Relaxed structures: Cu5Sn4 with Au on 3 of 15 Cu sites and Bi on 2 of 12 Sn sites

The cell and atoms relaxed within their starting symmetry. The learned potential PET-MAD chose the sites of any additives.

The crystal (Au3Bi2Cu12Sn10), relaxed in r2SCAN:
27
Lattice="7.5314 0.0025 -0.0027 -3.7635 6.4584 0.0045 -0.0038 -0.0938 10.4515" pbc="T T T"
Cu -1.397 6.456 0.024
Bi 5.094 0.002 0.056
Sn 1.008 2.307 0.231
Cu 3.57 2.187 1.314
Cu -0.363 4.334 1.306
Cu -3.649 6.357 1.331
Sn 6.198 1.934 2.577
Cu 4.843 4.228 2.575
Sn 2.168 4.311 2.569
Sn 2.492 0.082 2.74
Cu 3.636 2.251 3.825
Cu -0.284 4.206 3.814
Cu 3.743 6.324 3.821
Sn 1.102 2.129 4.918
Bi 4.929 -0.042 5.057
Sn 4.863 4.243 5.277
Au -0.025 0.029 6.52
Au 3.488 2.191 6.523
Au -0.155 4.093 6.505
Sn -1.255 6.302 7.775
Sn 5.93 2.025 8.004
Cu 1.069 2.142 7.967
Sn 2.401 4.442 7.994
Cu 0.105 0.003 9.206
Cu 3.394 2.042 9.229
Cu -0.213 4.183 9.215
Sn 4.77 4.062 10.292
